Relaxed crystal structures

MgCdSe2 (Pmc21), relaxed in r2SCAN+rVV10:
{"group": "Pmc2_1", "cell": {"a": 4.265, "b": 7.361, "c": 6.928}, "sites": [["Cd", "2a", 0, 0.3317, 0], ["Mg", "2b", 0.5, 0.8333, -0.0017], ["Se", "2a", 0, 0.3268, 0.3826], ["Se", "2b", 0.5, 0.8406, 0.3685]]}

MgCdSe2 (Cmmm), relaxed in r2SCAN+rVV10:
{"group": "Cmmm", "cell": {"a": 10.104, "b": 10.402, "c": 4.329}, "sites": [["Mg", "4g", 0.1733, 0, 0], ["Cd", "4j", 0, 0.3245, 0.5], ["Se", "4i", 0, 0.1831, 0], ["Se", "4h", 0.3063, 0, 0.5]]}

Mg2In2Se5 (C2), relaxed in r2SCAN+rVV10:
{"group": "I2", "cell": {"a": 9.243, "b": 5.815, "c": 9.322, "beta": 89.48}, "sites": [["In", "4c", 0.3998, -0.008, 0.209], ["Mg", "4c", -0.2086, 0.0207, 0.395], ["Se", "2b", 0.5, 0.2642, 0], ["Se", "4c", -0.0975, 0.2401, 0.1861], ["Se", "4c", 0.1837, -0.2199, 0.0935]]}

Mg3CdSe4 (Amm2), relaxed in r2SCAN+rVV10:
{"group": "Amm2", "cell": {"a": 4.299, "b": 10.111, "c": 10.218}, "sites": [["Mg", "4d", 0, 0.1724, 0], ["Mg", "2b", 0.5, 0, 0.6767], ["Cd", "2b", 0.5, 0, 0.3307], ["Se", "2a", 0, 0, 0.1863], ["Se", "2a", 0, 0, 0.8123], ["Se", "4e", 0.5, 0.3072, 0.0099]]}

MgSe2I (P2), relaxed in r2SCAN+rVV10:
{"group": "P2", "cell": {"a": 7.096, "b": 4.147, "c": 8.593, "beta": 112.61}, "sites": [["Mg", "1a", 0, 0, 0], ["Mg", "1c", 0.5, 0.6151, 0], ["I", "2e", 0.7714, 0.0991, 0.2195], ["Se", "2e", 0.2494, 0.5162, 0.1589], ["Se", "2e", 0.3256, 0.7656, 0.4277]]}
